Relaxed structures from a DFT study of the reaction O-H* + O-WF5* → (O)2WF4* + HF (later ligand exchange; following O-H* + WF6 → O-WF5* + HF; the grafted W is bonded to one O of the surface) on hydroxylated α-Al2O3(0001), with 15.3 bridging OH per nm²

They can include metastable forms and reference structures, such as a clean host or a free molecule. Learned potentials proposed many of the starting structures, and made any amorphous part.

A slab (Al49F4H19O84W), relaxed in r2SCAN+rVV10 with the first 35 atoms held:
157
Lattice="12.5758 0 0 -6.2879 10.891 0 0 0 22.5" pbc="T T F"
Al 0.001 0 6
Al 8.085 1.556 6
Al 3.594 3.112 6
Al -0.897 4.668 6
Al 7.187 6.224 6
Al 2.696 7.78 6
Al -1.796 9.335 6
O 11.002 0.59 6.137
O 1.299 1.069 6.137
O 3.871 1.453 6.137
O 6.511 2.146 6.137
O 9.383 2.625 6.137
O -0.621 3.009 6.137
O 2.019 3.702 6.137
O 4.892 4.181 6.137
O 7.464 4.565 6.137
O -2.472 5.258 6.137
O 0.401 5.737 6.137
O 2.972 6.121 6.137
O 5.612 6.814 6.137
O -4.091 7.293 6.137
O -1.519 7.677 6.137
O 1.121 8.369 6.137
O 3.994 8.848 6.137
O 6.565 9.233 6.137
O -3.37 9.925 6.137
O -0.498 10.404 6.137
O 2.074 10.788 6.137
Al 5.39 1.038 7.002
Al 0.899 2.594 7.002
Al 8.984 4.149 7.002
Al 4.492 5.705 7.002
Al 0.001 7.261 7.002
Al -4.49 8.817 7.002
Al 3.594 10.373 7.002
Al 2.696 0.519 7.282
Al 10.781 2.075 7.282
Al 6.289 3.633 7.283
Al 1.797 5.184 7.279
Al -2.696 6.742 7.282
Al 5.394 8.299 7.283
Al 0.896 9.857 7.276
O 4.276 0.066 8.279
O 6.791 0.559 8.282
O 9.599 0.933 8.282
O -0.214 1.618 8.286
O 2.3 2.113 8.276
O 5.106 2.49 8.278
O 7.87 3.179 8.28
O 10.385 3.666 8.275
O 0.615 4.044 8.28
O 3.373 4.737 8.286
O 5.888 5.23 8.278
O 8.7 5.601 8.277
O -1.11 6.288 8.281
O 1.4 6.785 8.271
O 4.203 7.157 8.282
O 6.971 7.845 8.281
O -3.09 8.335 8.278
O -0.286 8.713 8.279
O 2.479 9.409 8.273
O 4.993 9.895 8.281
O -4.772 10.265 8.28
Al -0.899 4.662 9.15
Al 2.691 7.791 9.118
Al 8.087 1.563 9.154
Al 3.596 3.109 9.161
Al 7.188 6.223 9.16
Al -1.805 9.336 9.153
Al -6.279 10.884 9.162
Al 5.386 1.051 9.609
Al 0.898 2.573 9.611
Al 8.98 4.148 9.614
Al 4.494 5.707 9.617
Al -0.001 7.264 9.598
Al -4.492 8.815 9.619
Al 3.605 10.384 9.611
O 1.313 8.283 10.439
O 8.367 0.125 10.467
O 11.193 0.478 10.476
O 1.125 0.952 10.472
O 3.878 1.668 10.471
O 6.698 2.044 10.466
O 9.21 2.515 10.467
O -0.606 3.231 10.478
O 2.203 3.564 10.459
O 4.698 4.077 10.459
O 7.464 4.798 10.458
O -2.282 5.133 10.456
O 0.23 5.645 10.466
O 2.936 6.347 10.471
O 5.792 6.713 10.468
O 8.303 7.187 10.47
O -1.509 7.886 10.472
O 3.808 8.748 10.461
O 6.565 9.455 10.469
O -3.175 9.797 10.47
O -0.694 10.294 10.458
Al 1.8 5.128 11.338
Al 0.879 9.895 11.311
Al 2.721 0.506 11.404
Al 10.789 2.06 11.412
Al 6.29 3.663 11.407
Al -2.707 6.721 11.397
Al 5.404 8.302 11.42
Al 2.713 7.793 11.648
Al -0.004 0.013 11.74
Al 8.074 1.598 11.729
Al -0.918 4.662 11.722
Al 7.169 6.251 11.743
Al -1.798 9.301 11.738
Al 3.599 3.134 11.752
H -0.581 6.777 12.435
O 6.87 0.492 12.563
O 9.59 1.081 12.588
O -0.41 1.536 12.633
O 2.472 1.994 12.608
O 5.131 2.805 12.635
O 7.673 3.114 12.609
O -2.032 3.54 12.615
O 0.641 4.331 12.595
O 3.133 4.701 12.566
O 6.015 5.15 12.569
O 8.71 5.757 12.571
O -1.328 6.189 12.587
O 4.194 7.346 12.558
O 6.775 7.776 12.629
O -2.901 8.192 12.629
O -0.171 8.898 12.592
O 2.214 9.305 12.616
O 5.134 9.786 12.611
O -4.745 10.428 12.569
O -2.199 10.82 12.63
H 4.927 0.407 12.657
H 0.35 2.139 12.682
H 8.408 3.746 12.667
H 3.876 5.321 12.652
O 1.484 6.953 12.749
H 7.521 8.397 12.663
H 5.529 1.992 12.95
H 2.921 9.928 12.877
H 7.061 0.183 13.462
H 9.726 1.351 13.498
H 2.793 1.777 13.486
H -1.672 3.296 13.471
H 0.818 4.692 13.469
H 6.192 4.819 13.452
H 8.871 6.007 13.481
H 4.231 7.519 13.501
H -2.517 7.975 13.488
H 5.455 9.511 13.474
H -4.559 10.615 13.489
W 0.86 8.144 14.017
F -0.874 8.195 14.788
F 0.927 9.901 14.793
F 2.567 8.159 14.854
F 0.724 6.581 15.06

A slab (Al49F4H19O84W), relaxed in r2SCAN+rVV10 with the first 35 atoms held:
157
Lattice="12.5758 0 0 -6.2879 10.891 0 0 0 22.5" pbc="T T F"
Al 0.001 0 6
Al 8.085 1.556 6
Al 3.594 3.112 6
Al -0.897 4.668 6
Al 7.187 6.224 6
Al 2.696 7.78 6
Al -1.796 9.335 6
O 11.002 0.59 6.137
O 1.299 1.069 6.137
O 3.871 1.453 6.137
O 6.511 2.146 6.137
O 9.383 2.625 6.137
O -0.621 3.009 6.137
O 2.019 3.702 6.137
O 4.892 4.181 6.137
O 7.464 4.565 6.137
O -2.472 5.258 6.137
O 0.401 5.737 6.137
O 2.972 6.121 6.137
O 5.612 6.814 6.137
O -4.091 7.293 6.137
O -1.519 7.677 6.137
O 1.121 8.369 6.137
O 3.994 8.848 6.137
O 6.565 9.233 6.137
O -3.37 9.925 6.137
O -0.498 10.404 6.137
O 2.074 10.788 6.137
Al 5.39 1.038 7.002
Al 0.899 2.594 7.002
Al 8.984 4.149 7.002
Al 4.492 5.705 7.002
Al 0.001 7.261 7.002
Al -4.49 8.817 7.002
Al 3.594 10.373 7.002
Al 2.694 0.516 7.281
Al 10.778 2.073 7.282
Al 6.292 3.63 7.282
Al 1.797 5.188 7.274
Al -2.696 6.744 7.28
Al 5.392 8.299 7.282
Al 0.899 9.857 7.282
O 4.276 0.068 8.284
O 6.789 0.56 8.283
O 9.597 0.934 8.282
O -0.217 1.621 8.285
O 2.297 2.111 8.273
O 5.109 2.49 8.281
O 7.87 3.175 8.285
O 10.383 3.666 8.279
O 0.613 4.045 8.277
O 3.379 4.731 8.277
O 5.892 5.224 8.281
O 8.701 5.598 8.279
O -1.117 6.292 8.273
O 1.401 6.787 8.275
O 4.211 7.156 8.274
O 6.971 7.843 8.279
O -3.094 8.34 8.276
O -0.285 8.716 8.281
O 2.476 9.404 8.282
O 4.99 9.894 8.281
O -4.777 10.267 8.278
Al 3.598 3.103 9.136
Al -0.908 4.667 9.142
Al 2.702 7.789 9.149
Al 8.089 1.554 9.163
Al 7.193 6.224 9.156
Al -1.805 9.338 9.158
Al 6.287 10.884 9.16
Al 5.393 1.034 9.621
Al 0.886 2.573 9.603
Al 8.979 4.146 9.622
Al 4.512 5.707 9.6
Al -0.013 7.288 9.596
Al -4.497 8.818 9.616
Al 3.594 10.377 9.625
O 2.206 3.586 10.433
O 0.207 5.645 10.429
O 2.976 6.343 10.431
O 8.362 0.122 10.473
O 11.187 0.484 10.477
O 1.113 0.955 10.464
O 3.863 1.676 10.465
O 6.693 2.037 10.478
O 9.207 2.525 10.483
O -0.599 3.244 10.485
O 4.689 4.082 10.484
O 7.457 4.786 10.468
O -2.28 5.142 10.462
O 5.801 6.701 10.461
O 8.298 7.184 10.463
O -1.529 7.903 10.455
O 1.306 8.244 10.477
O 3.802 8.736 10.468
O 6.558 9.452 10.467
O -3.188 9.813 10.468
O -0.682 10.294 10.475
Al 1.795 5.194 11.193
Al 2.69 0.508 11.406
Al 10.795 2.084 11.428
Al 6.289 3.63 11.411
Al -2.7 6.739 11.383
Al 5.388 8.29 11.404
Al 0.905 9.852 11.403
Al 12.548 0.007 11.734
Al 8.07 1.577 11.74
Al 3.569 3.108 11.704
Al -0.895 4.704 11.721
Al 7.164 6.242 11.73
Al 2.67 7.785 11.742
Al -1.816 9.355 11.735
O 4.213 7.299 12.535
O 6.934 0.441 12.607
O 9.612 1.124 12.59
O -0.409 1.53 12.636
O 2.402 2.028 12.565
O 5.088 2.675 12.582
O 7.653 3.099 12.636
O -1.973 3.58 12.639
O 0.721 4.357 12.595
O 3.127 4.681 12.607
O 6.018 5.12 12.603
O 8.71 5.757 12.56
O -1.308 6.236 12.587
O 1.59 6.582 12.625
H -0.633 6.936 12.597
O 6.762 7.76 12.625
O -2.95 8.222 12.601
O -0.269 8.849 12.56
O 2.26 9.299 12.632
O 5.121 9.771 12.601
O -4.771 10.433 12.572
O -2.229 10.876 12.627
H 4.805 0.604 12.675
H 0.37 2.107 12.684
H 8.392 3.73 12.671
H 3.878 5.309 12.673
H 7.512 8.378 12.657
H 3.027 9.894 12.686
H 7.265 0.171 13.467
H 9.773 1.367 13.501
H 2.608 1.898 13.494
H 5.235 2.882 13.505
H -1.597 3.38 13.502
H 6.338 4.876 13.474
H 8.901 5.961 13.476
H 4.323 7.349 13.486
H -2.612 7.958 13.46
H -0.052 8.959 13.487
H 5.435 9.494 13.464
H -4.59 10.643 13.488
W 1.49 5.321 14.027
F 3.111 6.022 14.745
F 2.206 3.769 14.832
F -0.058 4.656 14.884
F 0.832 6.797 14.98

A slab (Al49F4H19O84W), relaxed in r2SCAN+rVV10 with the first 35 atoms held:
157
Lattice="12.5758 0 0 -6.2879 10.891 0 0 0 22.5" pbc="T T F"
Al 0.001 0 6
Al 8.085 1.556 6
Al 3.594 3.112 6
Al -0.897 4.668 6
Al 7.187 6.224 6
Al 2.696 7.78 6
Al -1.796 9.335 6
O 11.002 0.59 6.137
O 1.299 1.069 6.137
O 3.871 1.453 6.137
O 6.511 2.146 6.137
O 9.383 2.625 6.137
O -0.621 3.009 6.137
O 2.019 3.702 6.137
O 4.892 4.181 6.137
O 7.464 4.565 6.137
O -2.472 5.258 6.137
O 0.401 5.737 6.137
O 2.972 6.121 6.137
O 5.612 6.814 6.137
O -4.091 7.293 6.137
O -1.519 7.677 6.137
O 1.121 8.369 6.137
O 3.994 8.848 6.137
O 6.565 9.233 6.137
O -3.37 9.925 6.137
O -0.498 10.404 6.137
O 2.074 10.788 6.137
Al 5.39 1.038 7.002
Al 0.899 2.594 7.002
Al 8.984 4.149 7.002
Al 4.492 5.705 7.002
Al 0.001 7.261 7.002
Al -4.49 8.817 7.002
Al 3.594 10.373 7.002
Al 2.694 0.516 7.281
Al 10.778 2.073 7.282
Al 6.292 3.63 7.282
Al 1.797 5.188 7.274
Al -2.696 6.744 7.28
Al 5.392 8.299 7.282
Al 0.899 9.857 7.282
O 4.276 0.068 8.284
O 6.789 0.56 8.283
O 9.598 0.934 8.282
O -0.217 1.621 8.285
O 2.297 2.111 8.273
O 5.109 2.49 8.281
O 7.87 3.175 8.285
O 10.383 3.666 8.279
O 0.613 4.045 8.278
O 3.379 4.731 8.277
O 5.892 5.224 8.281
O 8.701 5.598 8.28
O -1.116 6.292 8.273
O 1.401 6.787 8.275
O 4.211 7.156 8.274
O 6.971 7.843 8.279
O -3.093 8.34 8.276
O -0.285 8.716 8.281
O 2.477 9.404 8.282
O 4.99 9.894 8.281
O -4.777 10.267 8.278
Al 3.598 3.103 9.136
Al -0.908 4.667 9.142
Al 2.702 7.789 9.149
Al 8.089 1.554 9.163
Al 7.193 6.223 9.156
Al -1.804 9.338 9.158
Al 6.287 10.884 9.16
Al 5.393 1.034 9.621
Al 0.887 2.573 9.603
Al 8.979 4.146 9.621
Al 4.512 5.707 9.599
Al -0.013 7.288 9.596
Al -4.497 8.818 9.616
Al 3.594 10.377 9.625
O 2.207 3.586 10.434
O 0.207 5.645 10.429
O 2.976 6.343 10.43
O 8.362 0.122 10.473
O 11.187 0.484 10.477
O 1.114 0.955 10.464
O 3.864 1.676 10.465
O 6.693 2.037 10.478
O 9.207 2.525 10.483
O -0.599 3.244 10.485
O 4.69 4.082 10.484
O 7.457 4.786 10.468
O -2.28 5.142 10.462
O 5.802 6.701 10.461
O 8.299 7.184 10.463
O -1.528 7.903 10.455
O 1.307 8.244 10.477
O 3.802 8.736 10.468
O 6.559 9.452 10.466
O -3.188 9.813 10.469
O -0.681 10.294 10.475
Al 1.795 5.195 11.193
Al 2.69 0.508 11.406
Al 10.796 2.084 11.428
Al 6.288 3.63 11.411
Al -2.7 6.739 11.383
Al 5.388 8.29 11.404
Al 0.905 9.852 11.403
Al 12.548 0.007 11.734
Al 8.07 1.578 11.741
Al 3.569 3.108 11.704
Al -0.895 4.703 11.721
Al 7.165 6.242 11.73
Al 2.67 7.785 11.741
Al -1.816 9.355 11.735
O 4.214 7.3 12.534
O 6.934 0.442 12.608
O 9.612 1.124 12.589
O -0.409 1.53 12.637
O 2.403 2.028 12.566
O 5.088 2.675 12.583
O 7.653 3.1 12.636
O -1.973 3.58 12.638
O 0.721 4.357 12.595
O 3.127 4.681 12.608
O 6.018 5.121 12.603
O 8.71 5.757 12.561
O -1.307 6.236 12.587
O 1.59 6.581 12.624
H -0.632 6.936 12.595
O 6.762 7.76 12.625
O -2.949 8.221 12.601
O -0.268 8.849 12.56
O 2.26 9.299 12.632
O 5.121 9.771 12.601
O -4.77 10.433 12.572
O -2.229 10.876 12.627
H 4.806 0.604 12.675
H 0.37 2.106 12.685
H 8.392 3.731 12.67
H 3.879 5.31 12.674
H 7.511 8.379 12.657
H 3.027 9.894 12.685
H 7.263 0.172 13.468
H 9.776 1.364 13.501
H 2.611 1.896 13.493
H 5.235 2.883 13.505
H -1.599 3.381 13.503
H 6.339 4.876 13.474
H 8.899 5.965 13.476
H 4.323 7.349 13.485
H -2.609 7.957 13.459
H -0.049 8.955 13.486
H 5.435 9.493 13.464
H -4.589 10.643 13.488
W 1.489 5.322 14.027
F 3.11 6.025 14.744
F 2.206 3.772 14.835
F -0.058 4.658 14.885
F 0.83 6.799 14.977
